Relaxed structures from a DFT study of HBr adsorbed on bare α-quartz SiO2(0001), closed by siloxane bridges

They can include metastable forms and reference structures, such as a clean host or a free molecule. Learned potentials proposed many of the starting structures, and made any amorphous part.

A slab (BrH15O77Si35), relaxed in r2SCAN+rVV10 with the first 56 atoms held:
128
Lattice="12.8783 0 0 -6.4392 11.153 0 0 0 25" pbc="T T F"
O 4.898 0.035 5
H 0.004 0.703 5.009
O 0.299 1.628 5
H 8.283 2.296 5.009
O 8.578 3.221 5
H 3.683 3.89 5.009
O 3.978 4.815 5
H -0.916 5.483 5.009
O -0.621 6.408 5
H 7.363 7.076 5.009
O 7.658 8.001 5
H 2.764 8.669 5.009
O 3.058 9.595 5
H -1.836 10.263 5.009
H 6.634 0.006 5.192
H 2.035 1.599 5.192
H 10.314 3.192 5.192
H 5.714 4.786 5.192
H 1.115 6.379 5.192
H -3.485 7.972 5.192
H 4.794 9.565 5.192
O 7.541 0.274 5.441
O 2.942 1.867 5.441
O -1.658 3.46 5.441
O 6.621 5.053 5.441
O 2.022 6.647 5.441
O -2.578 8.24 5.441
O 5.701 9.833 5.441
Si 4.106 0.968 6.098
Si -0.493 2.562 6.098
Si 7.786 4.155 6.098
Si 3.187 5.748 6.098
Si -1.413 7.341 6.098
Si 6.866 8.935 6.098
Si 2.267 10.528 6.098
O 9.677 0.513 6.697
O 5.077 2.107 6.697
O 0.478 3.7 6.697
O 8.757 5.293 6.697
O 4.157 6.887 6.697
O -0.442 8.48 6.697
O -5.042 10.073 6.697
O -0.869 1.538 7.291
O 7.41 3.131 7.291
O 2.81 4.724 7.291
O -1.789 6.317 7.291
O 6.49 7.911 7.291
O 1.891 9.504 7.291
O -2.709 11.097 7.291
Si 10.744 0.739 7.89
Si 6.144 2.333 7.89
Si 1.545 3.926 7.89
Si -3.054 5.519 7.89
Si 5.224 7.113 7.89
Si 0.625 8.706 7.89
Si -3.974 10.299 7.89
O 6.544 0.88 8.456
O 1.947 2.473 8.455
O 10.223 4.067 8.457
O 5.625 5.661 8.458
O 1.024 7.253 8.458
O -3.574 8.846 8.456
O 4.704 10.439 8.457
O 10.154 1.574 9.134
O 5.556 3.168 9.134
O 0.954 4.761 9.134
O -3.645 6.354 9.134
O 4.629 7.947 9.132
O 0.035 9.541 9.134
O -4.563 11.134 9.134
Si 1.863 1.482 9.717
Si 10.141 3.074 9.719
Si 5.543 4.669 9.72
Si 0.942 6.261 9.719
Si -3.657 7.854 9.717
Si 4.617 9.446 9.717
Si 0.023 11.041 9.718
O 7.704 0.245 10.689
O 0.55 1.591 10.665
O 3.106 1.837 10.689
O 8.828 3.18 10.668
O -1.494 3.43 10.689
O 4.231 4.773 10.67
O 6.786 5.025 10.69
O -0.371 6.365 10.669
O 2.185 6.615 10.69
O 7.91 7.961 10.668
O -2.414 8.21 10.688
O 3.306 9.554 10.667
O 5.862 9.795 10.687
O -1.291 11.145 10.666
Si 7.83 0.32 12.305
Si 0.507 1.435 12.29
Si 3.231 1.914 12.304
Si 8.787 3.027 12.294
Si -1.368 3.503 12.305
Si 4.188 4.62 12.295
Si 6.913 5.099 12.305
Si -0.412 6.211 12.294
Si 2.312 6.691 12.305
Si 7.864 7.806 12.292
Si -2.283 8.284 12.302
Si 3.265 9.401 12.293
Si 5.989 9.878 12.301
Si -1.331 10.994 12.291
O 8.862 1.476 12.708
O 4.265 3.067 12.708
O -0.336 4.66 12.708
O 7.946 6.257 12.707
O 3.343 7.85 12.706
O -1.258 9.443 12.71
O -5.849 11.032 12.691
O 3.755 0.491 12.849
O 6.375 0.602 12.932
O -0.842 2.085 12.851
O 1.777 2.191 12.933
O 7.44 3.683 12.855
O 10.057 3.785 12.934
O 2.841 5.275 12.855
O 5.459 5.379 12.935
O -1.761 6.868 12.853
O 0.857 6.971 12.934
O 6.523 8.466 12.858
O -3.741 8.572 12.931
O 1.918 10.056 12.854
O 4.536 10.161 12.93
H -4.104 10.247 14.547
Br -4.392 10.592 15.896

A slab (BrH15O77Si35), relaxed in r2SCAN+rVV10 with the first 56 atoms held:
128
Lattice="12.8783 0 0 -6.4392 11.153 0 0 0 25" pbc="T T F"
O 4.898 0.035 5
H 0.004 0.703 5.009
O 0.299 1.628 5
H 8.283 2.296 5.009
O 8.578 3.221 5
H 3.683 3.89 5.009
O 3.978 4.815 5
H -0.916 5.483 5.009
O -0.621 6.408 5
H 7.363 7.076 5.009
O 7.658 8.001 5
H 2.764 8.669 5.009
O 3.058 9.595 5
H -1.836 10.263 5.009
H 6.634 0.006 5.192
H 2.035 1.599 5.192
H 10.314 3.192 5.192
H 5.714 4.786 5.192
H 1.115 6.379 5.192
H -3.485 7.972 5.192
H 4.794 9.565 5.192
O 7.541 0.274 5.441
O 2.942 1.867 5.441
O -1.658 3.46 5.441
O 6.621 5.053 5.441
O 2.022 6.647 5.441
O -2.578 8.24 5.441
O 5.701 9.833 5.441
Si 4.106 0.968 6.098
Si -0.493 2.562 6.098
Si 7.786 4.155 6.098
Si 3.187 5.748 6.098
Si -1.413 7.341 6.098
Si 6.866 8.935 6.098
Si 2.267 10.528 6.098
O 9.677 0.513 6.697
O 5.077 2.107 6.697
O 0.478 3.7 6.697
O 8.757 5.293 6.697
O 4.157 6.887 6.697
O -0.442 8.48 6.697
O -5.042 10.073 6.697
O -0.869 1.538 7.291
O 7.41 3.131 7.291
O 2.81 4.724 7.291
O -1.789 6.317 7.291
O 6.49 7.911 7.291
O 1.891 9.504 7.291
O -2.709 11.097 7.291
Si 10.744 0.739 7.89
Si 6.144 2.333 7.89
Si 1.545 3.926 7.89
Si -3.054 5.519 7.89
Si 5.224 7.113 7.89
Si 0.625 8.706 7.89
Si -3.974 10.299 7.89
O 6.546 0.88 8.455
O 1.944 2.474 8.457
O 10.225 4.067 8.458
O 5.623 5.66 8.457
O 1.025 7.253 8.456
O -3.575 8.846 8.456
O 4.705 10.439 8.456
O 10.155 1.574 9.134
O 5.553 3.167 9.134
O 0.955 4.761 9.134
O -3.649 6.353 9.132
O 4.635 7.948 9.134
O 0.036 9.541 9.134
O -4.564 11.134 9.134
Si 1.862 1.481 9.719
Si 10.142 3.075 9.719
Si 5.541 4.668 9.719
Si 0.942 6.261 9.717
Si -3.662 7.853 9.716
Si 4.623 9.448 9.718
Si 0.023 11.043 9.717
O 5.149 -0.001 10.665
O 7.706 0.244 10.689
O 0.549 1.586 10.669
O 3.105 1.838 10.689
O 8.83 3.179 10.669
O -1.492 3.431 10.689
O 4.228 4.773 10.669
O 6.784 5.022 10.689
O -0.369 6.369 10.668
O 2.185 6.618 10.688
O 7.905 7.96 10.666
O -2.417 8.201 10.686
O 3.31 9.552 10.666
O 5.865 9.805 10.689
Si 7.83 0.321 12.304
Si 0.508 1.434 12.294
Si 3.231 1.91 12.305
Si 8.787 3.026 12.294
Si -1.367 3.505 12.305
Si 4.187 4.618 12.294
Si 6.912 5.098 12.305
Si -0.415 6.213 12.291
Si 2.317 6.691 12.301
Si 7.864 7.808 12.292
Si -2.291 8.285 12.3
Si 3.268 9.402 12.291
Si 5.991 9.88 12.305
Si -1.333 10.995 12.29
O 8.864 1.474 12.707
O 4.263 3.067 12.708
O -0.334 4.663 12.707
O 7.942 6.256 12.706
O 3.341 7.851 12.71
O -1.25 9.439 12.689
O -5.855 11.035 12.708
O 1.916 10.051 12.848
O 3.758 0.492 12.851
O 6.376 0.6 12.932
O -0.839 2.09 12.855
O 1.778 2.192 12.934
O 7.44 3.682 12.854
O 10.058 3.786 12.934
O 2.839 5.275 12.853
O 5.457 5.378 12.934
O -1.755 6.874 12.859
O 0.858 6.978 12.932
O 6.517 8.462 12.853
O -3.743 8.568 12.929
O 4.536 10.162 12.932
H 0.48 8.521 14.558
Br 0.194 8.953 15.883

A slab (BrH15O77Si35), relaxed in r2SCAN+rVV10 with the first 56 atoms held:
128
Lattice="12.8783 0 0 -6.4392 11.153 0 0 0 25" pbc="T T F"
O 4.898 0.035 5
H 0.004 0.703 5.009
O 0.299 1.628 5
H 8.283 2.296 5.009
O 8.578 3.221 5
H 3.683 3.89 5.009
O 3.978 4.815 5
H -0.916 5.483 5.009
O -0.621 6.408 5
H 7.363 7.076 5.009
O 7.658 8.001 5
H 2.764 8.669 5.009
O 3.058 9.595 5
H -1.836 10.263 5.009
H 6.634 0.006 5.192
H 2.035 1.599 5.192
H 10.314 3.192 5.192
H 5.714 4.786 5.192
H 1.115 6.379 5.192
H -3.485 7.972 5.192
H 4.794 9.565 5.192
O 7.541 0.274 5.441
O 2.942 1.867 5.441
O -1.658 3.46 5.441
O 6.621 5.053 5.441
O 2.022 6.647 5.441
O -2.578 8.24 5.441
O 5.701 9.833 5.441
Si 4.106 0.968 6.098
Si -0.493 2.562 6.098
Si 7.786 4.155 6.098
Si 3.187 5.748 6.098
Si -1.413 7.341 6.098
Si 6.866 8.935 6.098
Si 2.267 10.528 6.098
O 9.677 0.513 6.697
O 5.077 2.107 6.697
O 0.478 3.7 6.697
O 8.757 5.293 6.697
O 4.157 6.887 6.697
O -0.442 8.48 6.697
O -5.042 10.073 6.697
O -0.869 1.538 7.291
O 7.41 3.131 7.291
O 2.81 4.724 7.291
O -1.789 6.317 7.291
O 6.49 7.911 7.291
O 1.891 9.504 7.291
O -2.709 11.097 7.291
Si 10.744 0.739 7.89
Si 6.144 2.333 7.89
Si 1.545 3.926 7.89
Si -3.054 5.519 7.89
Si 5.224 7.113 7.89
Si 0.625 8.706 7.89
Si -3.974 10.299 7.89
O 6.543 0.88 8.458
O 1.945 2.473 8.456
O 10.222 4.066 8.456
O 5.623 5.66 8.456
O 1.028 7.253 8.455
O -3.575 8.846 8.457
O 4.706 10.44 8.458
O 10.149 1.573 9.132
O 5.554 3.168 9.134
O 0.956 4.761 9.135
O -3.643 6.354 9.134
O 4.636 7.948 9.135
O 0.035 9.54 9.134
O -4.564 11.134 9.134
Si 1.863 1.481 9.717
Si 10.137 3.073 9.717
Si 5.542 4.669 9.718
Si 0.943 6.262 9.717
Si -3.657 7.854 9.719
Si 4.623 9.448 9.72
Si 0.022 11.041 9.72
O 7.705 0.242 10.69
O 0.551 1.588 10.668
O 3.107 1.837 10.687
O 8.825 3.18 10.666
O -1.497 3.424 10.685
O 4.228 4.773 10.667
O 6.783 5.025 10.689
O -0.37 6.373 10.664
O 2.187 6.616 10.689
O 7.908 7.959 10.668
O -2.415 8.211 10.689
O 3.311 9.552 10.67
O 5.867 9.805 10.69
O -1.29 11.145 10.669
Si 7.831 0.319 12.305
Si 0.506 1.435 12.292
Si 3.235 1.911 12.301
Si 8.784 3.028 12.292
Si -1.37 3.505 12.3
Si 4.188 4.621 12.291
Si 6.91 5.1 12.305
Si -0.413 6.216 12.289
Si 2.311 6.694 12.304
Si 7.866 7.807 12.294
Si -2.288 8.284 12.305
Si 3.269 9.4 12.295
Si 5.993 9.88 12.306
Si -1.332 10.991 12.295
O 8.862 1.477 12.706
O 4.261 3.07 12.709
O -0.329 4.659 12.689
O 7.942 6.256 12.708
O 3.345 7.847 12.708
O -1.256 9.44 12.709
O -5.853 11.038 12.707
O 3.758 0.495 12.853
O 6.377 0.598 12.934
O -0.838 2.092 12.855
O 1.779 2.202 12.929
O 7.437 3.683 12.853
O 10.056 3.789 12.929
O 2.835 5.271 12.851
O 5.455 5.382 12.932
O -1.762 6.865 12.851
O 0.857 6.97 12.933
O 6.52 8.464 12.855
O -3.742 8.565 12.934
O 1.921 10.055 12.855
O 4.539 10.159 12.935
H 1.437 4.013 14.539
Br 1.109 4.206 15.909

A slab (BrH15O77Si35), relaxed in r2SCAN+rVV10 with the first 56 atoms held:
128
Lattice="12.8783 0 0 -6.4392 11.153 0 0 0 25" pbc="T T F"
O 4.898 0.035 5
H 0.004 0.703 5.009
O 0.299 1.628 5
H 8.283 2.296 5.009
O 8.578 3.221 5
H 3.683 3.89 5.009
O 3.978 4.815 5
H -0.916 5.483 5.009
O -0.621 6.408 5
H 7.363 7.076 5.009
O 7.658 8.001 5
H 2.764 8.669 5.009
O 3.058 9.595 5
H -1.836 10.263 5.009
H 6.634 0.006 5.192
H 2.035 1.599 5.192
H 10.314 3.192 5.192
H 5.714 4.786 5.192
H 1.115 6.379 5.192
H -3.485 7.972 5.192
H 4.794 9.565 5.192
O 7.541 0.274 5.441
O 2.942 1.867 5.441
O -1.658 3.46 5.441
O 6.621 5.053 5.441
O 2.022 6.647 5.441
O -2.578 8.24 5.441
O 5.701 9.833 5.441
Si 4.106 0.968 6.098
Si -0.493 2.562 6.098
Si 7.786 4.155 6.098
Si 3.187 5.748 6.098
Si -1.413 7.341 6.098
Si 6.866 8.935 6.098
Si 2.267 10.528 6.098
O 9.677 0.513 6.697
O 5.077 2.107 6.697
O 0.478 3.7 6.697
O 8.757 5.293 6.697
O 4.157 6.887 6.697
O -0.442 8.48 6.697
O -5.042 10.073 6.697
O -0.869 1.538 7.291
O 7.41 3.131 7.291
O 2.81 4.724 7.291
O -1.789 6.317 7.291
O 6.49 7.911 7.291
O 1.891 9.504 7.291
O -2.709 11.097 7.291
Si 10.744 0.739 7.89
Si 6.144 2.333 7.89
Si 1.545 3.926 7.89
Si -3.054 5.519 7.89
Si 5.224 7.113 7.89
Si 0.625 8.706 7.89
Si -3.974 10.299 7.89
O 6.543 0.88 8.456
O 1.945 2.473 8.455
O 10.226 4.066 8.454
O 5.623 5.661 8.457
O 1.026 7.254 8.458
O -3.575 8.846 8.457
O 4.705 10.44 8.456
O 10.155 1.574 9.134
O 5.554 3.168 9.134
O 0.957 4.761 9.135
O -3.644 6.353 9.134
O 4.634 7.948 9.134
O 0.03 9.54 9.132
O -4.564 11.134 9.134
Si 1.863 1.482 9.717
Si 10.142 3.075 9.717
Si 5.541 4.668 9.719
Si 0.944 6.262 9.72
Si -3.657 7.854 9.719
Si 4.622 9.448 9.717
Si 0.017 11.04 9.717
O 7.702 0.236 10.686
O 0.549 1.585 10.666
O 3.105 1.839 10.689
O 8.829 3.185 10.664
O -1.493 3.43 10.688
O 4.229 4.774 10.668
O 6.784 5.025 10.689
O -0.368 6.366 10.669
O 2.187 6.619 10.69
O 7.908 7.959 10.668
O -2.414 8.209 10.689
O 3.311 9.556 10.669
O 5.865 9.804 10.688
O -1.294 11.147 10.666
Si 7.828 0.319 12.301
Si 0.509 1.435 12.29
Si 3.231 1.914 12.304
Si 8.786 3.029 12.289
Si -1.369 3.507 12.303
Si 4.187 4.621 12.294
Si 6.911 5.097 12.304
Si -0.411 6.213 12.295
Si 2.313 6.693 12.305
Si 7.867 7.804 12.294
Si -2.287 8.285 12.305
Si 3.265 9.4 12.292
Si 5.996 9.878 12.302
Si -1.335 10.995 12.292
O 8.869 1.473 12.689
O 4.263 3.07 12.707
O -0.335 4.661 12.707
O 7.943 6.253 12.708
O 3.346 7.851 12.707
O -1.257 9.443 12.706
O -5.857 11.037 12.71
O -0.845 2.084 12.848
O 3.757 0.497 12.853
O 6.376 0.602 12.93
O 1.776 2.196 12.931
O 7.437 3.679 12.85
O 10.056 3.785 12.932
O 2.841 5.277 12.855
O 5.458 5.379 12.934
O -1.758 6.869 12.854
O 0.859 6.973 12.934
O 6.518 8.461 12.853
O -3.742 8.565 12.933
O 1.923 10.06 12.858
O 4.538 10.166 12.932
H 10.61 0.698 14.55
Br 10.316 1.044 15.898
